Relaxed point defects in Ca3WO6 (P21/c)

Each is one defect in a periodic cell, named by the atoms that it adds and removes. Nearby atoms may have rearranged, and its site needn't be the most stable one. Unless it was free, the lattice is the bulk crystal's, which may come from another functional.

O in place of one W atom (Ca24O49W7, charge -5, atomic moments summing to 0.9 μB), loosely relaxed in r2SCAN:
80
Lattice="-11.0527 0 -0.0116 -5.4915 5.8141 7.9846 5.4915 5.8141 -7.9846" pbc="T T T"
Ca 0.013 5.803 -7.945
O -4.813 5.947 -6.233
Ca 2.819 5.554 -6.045
Ca -2.694 5.533 -5.924
O 0.616 6.143 -5.747
O -0.923 4.249 -4.632
O -7.441 6.956 -4.57
O -1.592 6.904 -4.471
O -6.994 4.538 -4.359
O -6.359 3.264 -4.1
W -0.079 5.857 -3.914
O -3.905 4.546 -3.847
O -4.45 7.82 -3.453
O 1.388 4.751 -3.404
O 0.799 7.47 -3.39
Ca -7.803 5.981 -2.579
Ca -3.502 6.151 -2.381
O -0.862 5.551 -2.215
Ca -5.373 3.347 -2.044
O -5.771 5.544 -1.953
Ca -5.433 9.091 -1.978
O -7.632 8.309 -1.872
Ca 0.117 9.109 -1.874
O -2.081 2.6 -1.809
O -7.687 2.729 -1.796
Ca 0.079 3.396 -1.84
O -2.053 8.353 -1.699
O -3.595 4.52 -0.589
O -9.208 10.269 -0.644
O -3.668 10.328 -0.581
O -9.809 1.92 -0.538
O -4.352 1.932 -0.415
O -9.266 4.572 -0.432
O -9.866 7.748 -0.401
O -4.368 7.76 -0.343
W -8.245 8.642 -0.101
W -8.323 2.961 0.003
W -2.72 2.951 0.005
Ca -0.096 5.974 -0.037
W -2.737 8.679 0.041
Ca -5.422 5.762 0.15
O -6.655 9.717 0.212
O -1.914 1.269 0.419
O -1.162 3.931 0.436
O -6.734 3.952 0.442
O -1.207 9.803 0.422
O -7.344 1.291 0.467
O -7.313 7.067 0.509
O -1.944 7.116 0.701
O -8.627 8.978 1.744
O -8.867 3.137 1.826
O -3.432 3.275 1.775
Ca -5.661 8.422 1.822
O -3.47 9.12 1.8
Ca -5.642 2.495 1.871
Ca -8.316 5.459 1.96
Ca -2.498 5.408 2.106
O -10.557 6.13 2.174
Ca -10.73 9.646 2.158
O -4.644 6.253 2.29
Ca -11.015 2.069 2.598
O -6.322 4.256 3.234
O -7.029 6.817 3.373
O -11.932 4.184 3.531
O -12.756 6.658 3.824
Ca -2.941 8.617 3.947
Ca -2.822 2.932 3.991
W -5.506 5.834 3.969
W -11.025 5.862 3.977
Ca -8.139 8.67 3.987
Ca -8.126 3.035 4.086
O -9.383 4.894 4.294
O -3.984 4.824 4.532
O -10.031 7.374 4.574
O -4.745 7.427 4.724
O -6.352 5.402 5.66
O -11.533 5.543 5.856
Ca -13.733 6.202 6.017
Ca -8.496 6.209 6.017
Ca -5.539 5.959 7.769

Ca in place of one O atom (Ca25O47W8, charge +2), loosely relaxed in r2SCAN:
80
Lattice="-11.0527 0 -0.0116 -5.4915 5.8141 7.9846 5.4915 5.8141 -7.9846" pbc="T T T"
Ca 0.032 5.765 -7.922
Ca -5.052 4.895 -6.541
Ca -2.307 5.457 -5.799
Ca 2.919 5.497 -5.772
O 0.658 6.14 -5.715
O -6.349 4.222 -4.7
O -0.854 4.221 -4.473
O -1.453 6.923 -4.312
O -7.077 6.91 -4.19
Ca -8.299 2.9 -3.993
Ca -2.742 2.955 -3.892
O -3.823 5.045 -3.876
W 0.092 5.861 -3.9
W -5.464 5.989 -3.772
O 1.63 4.798 -3.505
O -4.523 7.577 -3.548
O 0.989 7.383 -3.236
O -6.288 5.192 -2.201
O -0.63 5.474 -2.157
Ca -2.771 6.198 -2.095
Ca 0.247 3.355 -1.957
Ca -8.318 6.172 -1.972
Ca -5.42 9.057 -1.956
Ca -5.613 3.042 -1.909
O -7.874 2.482 -1.781
O -7.725 8.608 -1.779
Ca 0.111 9.098 -1.811
O -1.887 2.313 -1.684
O -2.059 8.345 -1.735
O -3.64 4.374 -0.813
O -3.732 10.262 -0.645
O -4.256 1.793 -0.459
O -9.199 4.509 -0.48
O -9.353 10.375 -0.493
O -4.293 7.671 -0.426
O -9.834 7.702 -0.302
O -9.946 1.874 -0.136
W -2.744 2.897 0.019
Ca -5.437 5.725 -0.033
Ca -0.014 5.829 -0.009
W -8.29 8.747 0.01
W -2.755 8.739 0.007
W -8.297 2.867 0.059
O -6.671 3.837 0.252
O -1.203 9.894 0.318
O -1.245 3.981 0.443
O -7.31 7.163 0.456
O -6.774 9.806 0.519
O -7.326 1.27 0.589
O -1.795 7.179 0.65
O -1.797 1.365 0.811
O -3.486 3.289 1.724
O -8.984 9.102 1.844
O -3.37 9.084 1.794
Ca -5.645 2.526 1.855
O -8.804 3.218 1.857
Ca -8.217 5.524 1.915
Ca -5.604 8.384 1.931
Ca -11.07 2.657 1.973
Ca -2.613 5.476 2.039
Ca -11.209 8.111 2.134
O -10.473 5.958 2.189
O -4.759 6.215 2.186
O -6.438 4.304 3.016
O -7.028 6.945 3.401
O -12.08 4.198 3.466
O -12.637 6.812 3.617
W -5.576 5.774 3.866
Ca -2.835 2.899 3.959
W -11.093 5.721 3.997
Ca -8.075 3.058 4.061
O -9.564 4.698 4.389
O -4.086 4.717 4.45
O -10.116 7.391 4.444
O -4.702 7.24 4.836
O -6.577 5.183 5.425
O -11.608 5.541 5.834
Ca -13.886 6.035 5.95
Ca -8.653 6.144 5.853
Ca -5.989 6.396 7.139

Ca in place of one O atom (Ca25O47W8, charge +4), loosely relaxed in r2SCAN:
80
Lattice="-11.0527 0 -0.0116 -5.4915 5.8141 7.9846 5.4915 5.8141 -7.9846" pbc="T T T"
Ca -4.877 5.075 -6.708
Ca 2.896 5.457 -5.969
Ca -2.114 5.414 -5.833
O 0.644 6.102 -5.722
O -6.327 4.405 -4.674
O -6.696 6.986 -4.724
O -0.811 4.195 -4.398
O -3.919 5.213 -4.283
O -1.414 6.922 -4.272
Ca 2.739 8.675 -4.053
Ca -2.762 2.947 -3.94
W 0.158 5.871 -3.878
W -5.571 5.919 -3.735
O 1.689 4.812 -3.448
O 1.088 7.38 -3.278
O -4.561 7.419 -3.231
Ca -2.742 6.173 -2.176
O -6.218 5.434 -2.12
O -0.566 5.557 -2.133
Ca -5.719 2.992 -1.857
Ca 0.139 3.41 -1.923
O -1.954 2.353 -1.77
O -7.653 8.463 -1.82
Ca -5.404 9.078 -1.84
Ca 0.143 9.053 -1.827
O -8.007 2.491 -1.744
Ca -8.46 6.087 -1.723
O -2.039 8.299 -1.667
O -3.729 4.354 -0.997
O -9.297 10.288 -0.591
O -3.634 10.298 -0.576
O -4.324 1.817 -0.471
O -9.776 7.627 -0.369
O -9.357 4.391 -0.348
O -4.278 7.691 -0.308
W -2.812 2.923 -0.057
Ca -0.085 5.889 0.043
W -8.255 8.696 -0.028
Ca -5.424 11.572 0.046
O -9.928 1.634 0.099
W -8.333 2.792 0.127
Ca -5.373 5.692 0.111
W -2.725 8.717 0.054
O -6.742 3.832 0.236
O -1.307 4.025 0.326
O -6.713 9.753 0.433
O -1.115 9.872 0.44
O -7.306 7.109 0.478
O -7.275 1.252 0.59
O -1.865 1.402 0.668
O -1.786 7.205 0.764
O -3.509 3.357 1.656
Ca -11.104 2.841 1.843
O -8.966 9.131 1.768
O -3.365 9.102 1.842
Ca -5.641 2.516 1.863
O -8.8 3.156 1.934
Ca -5.603 8.374 1.908
Ca -8.26 5.501 1.958
Ca -2.61 5.499 2.12
O -10.492 6.034 2.207
Ca -11.244 8.217 2.18
O -4.716 6.284 2.27
O -6.445 4.307 2.978
O -12.093 4.255 3.438
O -7.032 6.925 3.42
O -12.654 6.863 3.699
W -5.6 5.732 3.88
W -11.091 5.763 4.004
Ca -3.017 8.574 4.022
Ca -8.066 3.066 4.13
O -9.569 4.717 4.369
O -4.074 4.677 4.397
O -10.144 7.452 4.454
O -4.783 7.17 4.991
O -6.609 5.09 5.413
O -11.578 5.554 5.847
Ca -8.668 6.155 5.85
Ca -13.871 5.989 5.923
Ca -6.014 6.462 7.004

Ca in place of one O atom (Ca25O47W8, charge +3, atomic moments summing to 0.6 μB), loosely relaxed in r2SCAN:
80
Lattice="-11.0527 0 -0.0116 -5.4915 5.8141 7.9846 5.4915 5.8141 -7.9846" pbc="T T T"
Ca -5.005 5.033 -6.715
Ca 2.892 5.481 -5.878
Ca -2.262 5.437 -5.766
O 0.654 6.114 -5.714
O -6.312 4.373 -4.758
O -6.898 6.983 -4.481
O -0.83 4.214 -4.432
O -1.425 6.93 -4.289
Ca 2.712 8.699 -4.006
Ca -2.756 2.933 -3.923
O -3.832 5.035 -3.901
W 0.122 5.866 -3.888
W -5.498 5.938 -3.79
O 1.661 4.807 -3.464
O -4.511 7.488 -3.424
O 1.045 7.382 -3.259
O -6.227 5.329 -2.18
O -0.596 5.526 -2.136
Ca -2.768 6.171 -2.1
Ca -5.641 3.042 -1.859
Ca 0.2 3.406 -1.917
Ca -5.398 9.069 -1.93
O -7.917 2.496 -1.764
Ca -8.396 6.145 -1.836
O -7.663 8.531 -1.785
Ca 0.103 9.06 -1.822
O -1.939 2.351 -1.738
O -2.079 8.326 -1.715
O -3.671 4.371 -0.803
O -9.333 10.322 -0.592
O -3.703 10.274 -0.593
O -4.284 1.798 -0.438
O -9.253 4.467 -0.417
O -9.799 7.653 -0.355
O -4.307 7.678 -0.384
O -9.927 1.768 -0.043
W -2.758 2.89 0.002
Ca -0.045 5.847 0.034
W -8.286 8.734 -0.006
W -2.754 8.714 0.022
W -8.309 2.832 0.098
Ca -5.424 5.726 0.051
Ca -5.471 11.57 0.066
O -6.687 3.824 0.243
O -1.237 3.961 0.397
O -1.16 9.829 0.354
O -7.323 7.149 0.486
O -6.776 9.794 0.512
O -7.315 1.26 0.618
O -1.785 1.333 0.703
O -1.816 7.16 0.682
O -3.443 3.258 1.73
O -3.358 9.079 1.82
O -9.032 9.16 1.789
Ca -5.618 2.511 1.857
Ca -11.106 2.681 1.944
O -8.816 3.199 1.89
Ca -8.252 5.515 1.935
Ca -5.609 8.387 1.918
Ca -2.612 5.464 2.08
Ca -11.265 8.197 2.135
O -10.476 6.043 2.206
O -4.728 6.256 2.217
O -6.436 4.304 2.975
O -7.018 6.936 3.388
O -12.071 4.237 3.451
O -12.65 6.843 3.652
W -5.589 5.745 3.852
W -11.086 5.76 3.998
Ca -2.907 8.63 4.021
Ca -8.073 3.062 4.084
O -9.558 4.722 4.372
O -4.071 4.712 4.4
O -10.135 7.43 4.478
O -4.756 7.208 4.925
O -6.603 5.126 5.393
O -11.588 5.547 5.842
Ca -13.869 6.02 5.922
Ca -8.677 6.14 5.882
Ca -5.981 6.48 6.975

Ca in place of one W atom (Ca25O48W7, charge -4), relaxed in r2SCAN:
80
Lattice="-11.0527 0 -0.0116 -5.4915 5.8141 7.9846 5.4915 5.8141 -7.9846" pbc="T T T"
Ca -0.012 5.804 -7.957
O -4.845 6.201 -6.099
Ca 2.965 5.437 -5.853
Ca -2.833 5.489 -5.828
O 0.671 6.116 -5.778
O -6.626 3.935 -4.624
O -0.875 4.188 -4.591
O -1.544 6.859 -4.46
O -7.375 6.959 -4.487
Ca -5.549 5.811 -4.002
W -0.016 5.812 -3.996
Ca 2.681 8.731 -3.976
O -3.704 4.677 -3.542
O 1.511 4.768 -3.527
O 0.842 7.436 -3.4
O -4.466 7.69 -3.391
Ca -5.403 3.384 -2.17
O -0.706 5.508 -2.214
Ca -8.265 6.136 -2.157
Ca -2.999 6.19 -2.147
Ca -5.438 9.011 -1.985
Ca 0.086 3.301 -1.936
O -6.25 5.419 -1.91
Ca 0.089 9.074 -1.898
O -7.599 2.608 -1.783
O -2.107 2.579 -1.799
O -7.673 8.413 -1.797
O -2.081 8.383 -1.772
O -9.804 1.876 -0.561
O -9.224 4.516 -0.576
O -9.222 10.303 -0.628
O -3.696 10.302 -0.635
O -4.373 1.939 -0.453
O -3.607 4.547 -0.519
O -9.866 7.695 -0.404
O -4.332 7.691 -0.381
Ca -0.01 0.043 -0.06
W -8.291 2.903 -0.009
W -2.765 2.905 -0.004
Ca -5.515 5.766 0.047
Ca -0.028 5.818 -0.034
W -8.291 8.719 -0.013
W -2.765 8.717 -0.004
O -1.159 3.869 0.448
O -6.712 9.736 0.379
O -1.196 9.744 0.367
O -1.928 1.254 0.491
O -6.775 3.933 0.535
O -7.359 1.292 0.561
O -7.358 7.131 0.597
O -1.834 7.134 0.63
O -8.979 3.2 1.765
O -3.423 3.232 1.787
O -8.903 9.024 1.772
O -3.449 9.054 1.761
Ca -5.615 2.508 1.922
Ca -5.62 8.36 1.893
Ca -8.239 5.433 2.002
Ca -2.615 5.435 2.033
Ca -11.14 8.427 1.959
Ca -11.178 2.423 2.163
O -10.47 6.111 2.159
O -4.786 6.168 2.234
O -6.361 4.206 3.356
O -11.979 4.223 3.468
O -7.073 6.792 3.503
O -12.66 6.768 3.647
Ca -8.229 2.94 3.984
W -11.034 5.813 3.983
W -5.509 5.812 3.986
Ca -8.209 8.703 3.968
Ca -2.791 8.688 3.993
O -9.411 4.859 4.322
O -3.941 4.835 4.461
O -10.093 7.405 4.501
O -4.657 7.418 4.616
O -6.233 5.454 5.737
O -11.601 5.514 5.808
Ca -13.832 6.191 5.952
Ca -8.403 6.189 5.953

Ca in place of one W atom (Ca25O48W7, charge -3, atomic moments summing to 0.8 μB), loosely relaxed in r2SCAN:
80
Lattice="-11.0527 0 -0.0116 -5.4915 5.8141 7.9846 5.4915 5.8141 -7.9846" pbc="T T T"
Ca -0.009 5.808 -7.961
O -4.818 6.199 -6.078
Ca 2.928 5.43 -5.879
Ca -2.762 5.474 -5.852
O 0.665 6.123 -5.778
O -6.609 3.952 -4.641
O -0.887 4.198 -4.598
O -7.364 6.941 -4.492
O -1.544 6.862 -4.453
Ca -5.549 5.813 -4
W -0.016 5.812 -3.996
O -3.715 4.696 -3.54
O 1.512 4.765 -3.535
O 0.856 7.426 -3.393
O -4.482 7.677 -3.377
O -0.7 5.5 -2.213
Ca -5.407 3.342 -2.147
Ca -8.333 6.149 -2.133
Ca -2.963 6.195 -2.123
Ca -5.448 9.032 -1.962
Ca 0.088 3.289 -1.931
O -6.277 5.418 -1.93
Ca 0.092 9.071 -1.906
O -7.615 2.613 -1.79
O -2.114 2.585 -1.8
O -7.678 8.409 -1.8
O -2.082 8.387 -1.773
O -9.23 4.509 -0.575
O -9.224 10.305 -0.618
O -3.693 10.306 -0.624
O -9.811 1.862 -0.523
O -3.616 4.545 -0.525
O -4.372 1.938 -0.45
O -9.867 7.695 -0.398
O -4.33 7.69 -0.39
W -8.29 2.902 -0.009
W -2.764 2.905 -0.005
Ca -0.03 5.813 -0.03
W -8.29 8.719 -0.012
W -2.765 8.718 -0.004
Ca -5.504 5.78 0.058
O -1.16 3.87 0.444
O -6.712 9.739 0.374
O -1.197 9.745 0.375
O -1.917 1.257 0.499
O -6.77 3.944 0.5
O -7.354 1.297 0.56
O -7.358 7.128 0.588
O -1.837 7.13 0.618
O -8.966 3.193 1.771
O -3.415 3.227 1.788
O -8.9 9.027 1.776
O -3.447 9.048 1.763
Ca -5.616 2.519 1.92
Ca -11.131 8.406 1.937
Ca -5.623 8.363 1.898
Ca -8.235 5.439 2.01
Ca -2.615 5.438 2.037
Ca -11.174 2.465 2.139
O -10.468 6.105 2.16
O -4.789 6.166 2.231
O -6.372 4.212 3.353
O -11.981 4.22 3.469
O -7.069 6.802 3.506
O -12.652 6.777 3.642
Ca -8.223 2.941 3.993
Ca -2.81 2.921 4.009
W -11.034 5.813 3.984
W -5.509 5.812 3.985
Ca -8.21 8.701 3.967
Ca -2.793 8.688 3.983
O -9.417 4.852 4.326
O -3.946 4.826 4.458
O -10.091 7.409 4.5
O -4.645 7.413 4.617
O -6.23 5.458 5.738
O -11.603 5.52 5.806
Ca -13.837 6.185 5.947
Ca -8.404 6.187 5.95
Ca -5.516 5.841 7.912

W in place of one O atom (Ca24O47W9, charge +2), loosely relaxed in r2SCAN:
80
Lattice="-11.0527 0 -0.0116 -5.4915 5.8141 7.9846 5.4915 5.8141 -7.9846" pbc="T T T"
Ca 2.755 5.411 -6.075
Ca -2.632 5.492 -5.956
O -4.855 5.993 -5.995
O 0.659 6.254 -5.718
O -6.654 4.211 -4.751
O -0.957 4.254 -4.637
O -1.58 6.853 -4.358
W -5.502 5.634 -4.254
Ca -2.711 2.931 -3.987
W -0.028 5.818 -3.967
O 1.508 4.723 -3.58
O -4.02 4.624 -3.52
O -4.32 7.241 -3.532
O 0.879 7.352 -3.248
W -6.178 7.58 -3.22
O -0.667 5.449 -2.179
O -6.154 5.689 -2.217
Ca -2.857 6.095 -2.136
Ca 0.139 3.256 -1.99
Ca -8.528 6.023 -1.956
Ca -5.459 3.405 -1.9
O -7.657 8.235 -1.92
Ca 0.036 9.046 -1.876
O -7.684 2.63 -1.837
O -2.09 2.654 -1.773
O -2.195 8.413 -1.763
Ca -5.266 9.508 -1.594
O -9.208 10.245 -0.715
O -4.32 1.937 -0.497
O -9.308 4.484 -0.494
O -3.655 4.582 -0.533
O -9.855 1.882 -0.432
O -4.352 7.806 -0.364
O -3.598 10.457 -0.366
O -9.881 7.677 -0.324
W -8.291 2.9 -0.036
W -2.766 2.947 0
Ca -0.07 5.783 0.026
Ca -5.515 5.894 -0.043
W -8.29 8.709 -0.035
Ca -5.51 0.147 0.104
W -2.714 8.69 0.05
O -6.73 3.986 0.283
O -6.71 9.785 0.297
O -1.128 9.711 0.36
O -7.353 7.134 0.511
O -7.358 1.338 0.58
O -1.841 1.336 0.582
O -1.261 3.97 0.564
O -1.812 7.144 0.658
O -8.835 9.04 1.746
Ca -11.043 2.52 1.819
O -8.839 3.21 1.796
O -3.531 3.232 1.753
O -3.396 8.998 1.819
Ca -5.74 2.632 1.896
Ca -8.169 5.465 1.947
Ca -2.808 5.466 1.948
Ca -11.044 8.406 1.857
Ca -5.614 8.412 1.897
O -4.96 6.169 2.171
O -10.495 5.963 2.274
O -6.474 4.236 3.347
O -7.172 6.807 3.596
O -12.726 6.515 3.657
Ca -3.078 2.893 3.877
O -11.812 3.525 3.851
Ca -2.755 8.643 3.95
Ca -8.247 2.991 4.018
W -5.574 5.831 3.967
W -10.977 5.951 4.1
O -4.012 4.794 4.357
O -10.215 7.556 4.449
O -4.627 7.402 4.548
O -9.515 4.849 4.575
O -6.19 5.464 5.757
O -11.641 5.69 5.878
Ca -13.895 6.135 5.855
Ca -8.299 6.213 6.061
Ca -5.488 5.811 7.888

W in place of one O atom (Ca24O47W9, charge +4), loosely relaxed in r2SCAN:
80
Lattice="-11.0527 0 -0.0116 -5.4915 5.8141 7.9846 5.4915 5.8141 -7.9846" pbc="T T T"
Ca 2.714 5.455 -6.084
Ca -2.512 5.526 -6.001
O -4.839 6.045 -5.908
O 0.593 6.251 -5.756
O -6.518 4.143 -4.729
O -0.96 4.257 -4.629
O -1.612 6.84 -4.332
W -5.344 5.488 -4.245
Ca -2.671 2.928 -3.972
W -0.035 5.823 -3.985
O 1.55 4.786 -3.654
O -4.371 7.162 -3.491
O -3.995 4.613 -3.341
O 0.843 7.388 -3.287
W -6.281 7.544 -3.177
O -6.34 5.675 -2.357
O -0.59 5.454 -2.171
Ca 0.147 3.225 -2.008
Ca -2.77 6.136 -2.037
Ca -8.689 6.064 -1.921
O -7.584 8.145 -1.886
Ca -0.014 9.021 -1.867
O -7.68 2.603 -1.837
O -2.074 2.68 -1.759
Ca -5.484 3.366 -1.791
O -2.268 8.477 -1.779
Ca -5.206 9.518 -1.6
O -9.185 10.191 -0.785
O -4.286 1.909 -0.515
O -9.338 4.439 -0.515
O -3.7 4.58 -0.514
O -9.84 1.844 -0.422
O -9.864 7.665 -0.32
O -4.38 7.828 -0.309
O -3.583 10.481 -0.335
W -8.286 2.902 -0.054
Ca -5.572 5.925 -0.082
Ca -5.513 0.167 0.049
W -2.774 2.954 0.002
Ca -0.056 5.755 0.071
W -8.315 8.729 0.069
W -2.72 8.701 0.053
O -6.737 3.997 0.262
O -6.736 9.799 0.316
O -1.109 9.684 0.351
O -1.798 1.35 0.584
O -7.329 1.358 0.566
O -1.297 4.003 0.592
O -1.837 7.111 0.561
O -7.374 7.174 0.588
Ca -11.005 2.548 1.651
O -3.55 3.21 1.742
O -8.824 3.208 1.781
Ca -11.104 8.317 1.813
O -3.325 9.009 1.836
O -8.921 9.129 1.776
Ca -5.767 2.65 1.923
Ca -2.885 5.501 1.94
Ca -5.546 8.436 1.907
Ca -8.137 5.451 1.997
O -5.071 6.154 2.125
O -10.434 6.013 2.3
O -6.477 4.213 3.429
O -12.657 6.595 3.582
O -11.839 3.207 3.732
O -7.207 6.772 3.681
Ca -3.126 2.912 3.861
Ca -8.316 2.959 4.003
W -5.569 5.834 3.957
Ca -2.736 8.68 3.975
W -10.93 6.093 4.116
O -3.935 4.878 4.232
O -4.633 7.443 4.462
O -10.183 7.661 4.517
O -9.569 4.865 4.563
O -6.067 5.485 5.78
O -11.696 5.638 5.8
Ca -13.936 6.146 5.823
Ca -8.2 6.205 6.065
Ca -5.451 5.762 7.914

W in place of one O atom (Ca24O47W9, charge +6), loosely relaxed in r2SCAN:
80
Lattice="-11.0527 0 -0.0116 -5.4915 5.8141 7.9846 5.4915 5.8141 -7.9846" pbc="T T T"
Ca 2.532 5.521 -6.162
Ca -2.404 5.551 -5.891
O -4.736 6.102 -5.813
O 0.347 6.166 -5.832
O -6.557 4.055 -4.902
O -0.925 4.222 -4.48
W -5.356 5.225 -4.351
O -1.663 6.802 -4.14
Ca 2.71 2.907 -3.961
W -0.005 5.843 -3.978
O 1.703 4.972 -3.812
O -3.888 4.731 -3.46
O 0.87 7.467 -3.405
W -6.142 7.404 -3.223
O -4.413 7.553 -2.967
O -6.289 5.539 -2.54
O -0.389 5.495 -2.116
O -7.431 7.99 -2.023
Ca 0.02 3.189 -1.939
Ca -8.815 6.079 -1.889
Ca -2.604 6.129 -1.918
Ca -0.087 8.984 -1.878
O -7.593 2.578 -1.826
O -2.323 8.559 -1.792
O -2.204 2.672 -1.744
Ca -5.418 3.332 -1.68
Ca -5.209 9.514 -1.594
O -9.165 10.083 -0.928
O -9.799 1.8 -0.461
O -9.34 4.386 -0.541
O -3.726 4.574 -0.479
O -4.348 1.92 -0.303
O -9.872 7.647 -0.348
O -3.655 10.499 -0.321
O -4.434 7.873 -0.247
Ca -5.643 0.168 -0.082
W -8.243 2.9 -0.057
Ca -5.586 5.957 -0.094
W -2.753 8.727 0.039
Ca -10.954 11.507 -0.024
W -2.779 2.937 0.075
Ca -11.054 5.709 0.135
W -8.398 8.759 0.178
O -6.72 4.02 0.26
O -1.115 9.666 0.314
O -1.865 7.072 0.408
O -6.812 9.794 0.352
O -1.769 1.316 0.54
O -1.265 3.982 0.511
O -7.36 1.36 0.613
O -7.438 7.201 0.551
Ca -10.942 2.533 1.495
Ca -11.241 8.17 1.743
O -8.809 3.228 1.771
O -3.428 3.22 1.849
O -3.26 8.991 1.848
O -9.068 9.203 1.813
Ca -5.647 2.658 1.896
Ca -2.954 5.591 1.904
Ca -5.498 8.481 1.948
Ca -8.069 5.444 1.987
O -5.184 6.182 2.092
O -10.336 6.027 2.33
O -12.031 2.719 3.437
O -12.545 6.758 3.43
O -6.359 4.185 3.49
O -7.27 6.707 3.74
Ca -8.246 3.005 3.975
W -5.57 5.881 3.957
Ca -8.167 8.683 4.021
Ca -3.109 3.151 4.065
O -3.819 5.141 4.109
W -10.919 6.123 4.126
O -4.73 7.572 4.404
O -9.627 4.82 4.575
O -10.146 7.635 4.675
O -11.863 5.503 5.654
O -5.949 5.518 5.802
Ca -14.035 6.224 5.882
Ca -8.15 6.159 6.09

W in place of one O atom (Ca24O47W9, charge +8), loosely relaxed in r2SCAN:
80
Lattice="-11.0527 0 -0.0116 -5.4915 5.8141 7.9846 5.4915 5.8141 -7.9846" pbc="T T T"
Ca 2.513 5.613 -6.125
Ca -2.372 5.604 -5.994
O -4.733 6.075 -5.88
O 0.491 6.506 -5.56
O -6.371 4.032 -4.7
O -0.856 4.231 -4.642
W -5.464 5.504 -4.39
O -1.765 6.688 -4.086
O -7.266 6.368 -3.974
Ca -2.542 2.949 -3.828
W -0.066 5.766 -3.825
O 1.503 4.743 -3.506
O -4.971 7.602 -3.477
W -6.73 8.06 -3.487
O -4.199 4.866 -3.354
O 0.872 7.237 -2.931
O -0.753 5.308 -2.115
Ca 0.139 3.192 -1.964
O -7.715 2.625 -1.934
Ca -2.773 6.22 -1.939
O -7.404 8.365 -1.903
Ca -5.416 3.101 -1.821
O -1.99 2.457 -1.688
Ca -8.642 6.032 -1.728
O -2.283 8.528 -1.691
Ca -4.798 9.319 -1.651
Ca 0.06 9.014 -1.632
O -3.711 4.403 -0.874
O -9.163 10.176 -0.57
O -4.251 1.77 -0.424
O -9.863 1.858 -0.379
O -9.442 4.405 -0.383
O -3.5 10.491 -0.304
W -8.29 2.879 -0.171
O -9.759 7.617 -0.158
O -4.246 7.725 -0.229
Ca -0.082 0.042 -0.055
O -6.761 4.109 -0.057
Ca -5.483 0.003 -0.002
W -2.76 2.943 -0.004
Ca -0.123 5.812 -0.013
Ca -5.28 5.775 0.175
W -2.624 8.711 0.208
O -7.302 1.279 0.291
W -8.292 8.772 0.31
O -6.702 9.762 0.446
O -1.37 4.098 0.513
O -7.274 7.16 0.475
O -0.997 9.637 0.478
O -1.789 7.124 0.745
O -1.742 1.498 0.893
Ca -5.869 2.67 1.508
Ca -10.848 2.935 1.535
O -3.745 3.476 1.526
O -8.494 3.102 1.756
Ca -8.126 5.463 1.933
Ca -11.031 8.148 1.902
Ca -5.519 8.355 1.929
O -3.362 9.149 1.872
O -8.878 9.115 1.996
Ca -2.647 5.43 2.201
O -10.53 5.715 2.28
O -4.831 6.192 2.266
O -12.564 3.484 3.315
O -6.117 4.058 3.364
Ca -4.076 2.91 3.571
O -12.491 6.739 3.697
O -7.122 6.691 3.657
Ca -2.819 8.634 3.949
Ca -7.981 2.985 4.005
W -5.448 5.821 4.04
W -10.85 5.96 4.121
O -9.478 4.677 4.441
O -3.794 4.881 4.377
O -9.963 7.469 4.535
O -4.602 7.397 4.616
O -11.617 5.283 5.712
O -6.075 5.366 5.798
Ca -13.815 6.056 5.965
Ca -8.197 6.11 5.956

W in place of one O atom (Ca24O47W9, charge +3, atomic moments summing to 0.9 μB), loosely relaxed in r2SCAN:
80
Lattice="-11.0527 0 -0.0116 -5.4915 5.8141 7.9846 5.4915 5.8141 -7.9846" pbc="T T T"
Ca 2.729 5.438 -6.054
Ca -2.543 5.506 -6.005
O -4.825 5.987 -5.94
O 0.607 6.227 -5.76
O -6.564 4.151 -4.766
O -0.968 4.254 -4.628
O -1.598 6.847 -4.351
W -5.391 5.505 -4.248
Ca -2.693 2.926 -3.981
W -0.03 5.828 -3.986
O 1.545 4.772 -3.646
O -4.334 7.165 -3.531
O -4.015 4.596 -3.372
O 0.861 7.394 -3.309
W -6.203 7.514 -3.188
O -6.279 5.638 -2.292
O -0.606 5.468 -2.174
Ca -2.797 6.119 -2.057
Ca 0.136 3.247 -1.988
Ca -8.631 6.053 -1.95
O -7.616 8.186 -1.911
Ca -0.014 9.03 -1.881
O -7.69 2.619 -1.833
O -2.085 2.674 -1.758
Ca -5.483 3.373 -1.81
O -2.248 8.45 -1.79
Ca -5.259 9.525 -1.614
O -9.203 10.216 -0.769
O -4.298 1.923 -0.486
O -9.319 4.463 -0.511
O -3.681 4.582 -0.495
O -9.85 1.858 -0.422
O -3.601 10.47 -0.363
O -9.876 7.662 -0.348
O -4.381 7.827 -0.345
Ca -5.562 5.921 -0.088
W -8.292 2.903 -0.033
W -2.765 2.949 0.019
W -8.309 8.716 0.002
W -2.732 8.708 0.04
Ca -5.51 0.157 0.057
Ca -0.059 5.757 0.06
O -6.734 3.989 0.294
O -1.116 9.69 0.335
O -6.73 9.794 0.301
O -7.374 7.156 0.548
O -1.813 1.332 0.592
O -7.338 1.351 0.573
O -1.264 3.98 0.585
O -1.837 7.118 0.573
O -8.889 9.087 1.747
Ca -11.042 2.523 1.764
O -8.854 3.211 1.794
O -3.513 3.208 1.778
Ca -11.086 8.339 1.809
O -3.352 8.999 1.825
Ca -5.73 2.633 1.927
Ca -2.877 5.5 1.936
Ca -5.575 8.429 1.898
Ca -8.141 5.456 1.975
O -5.051 6.163 2.13
O -10.445 6.001 2.29
O -6.468 4.218 3.41
O -12.673 6.583 3.588
O -7.211 6.784 3.653
Ca -3.081 2.959 3.917
O -11.792 3.356 3.86
Ca -8.292 2.971 4.003
W -5.576 5.846 3.957
Ca -2.741 8.672 3.965
W -10.946 6.035 4.116
O -3.942 4.896 4.254
O -4.645 7.454 4.489
O -10.192 7.617 4.51
O -9.534 4.868 4.573
O -6.104 5.488 5.774
O -11.693 5.67 5.83
Ca -13.932 6.163 5.85
Ca -8.234 6.209 6.064
Ca -5.468 5.782 7.911
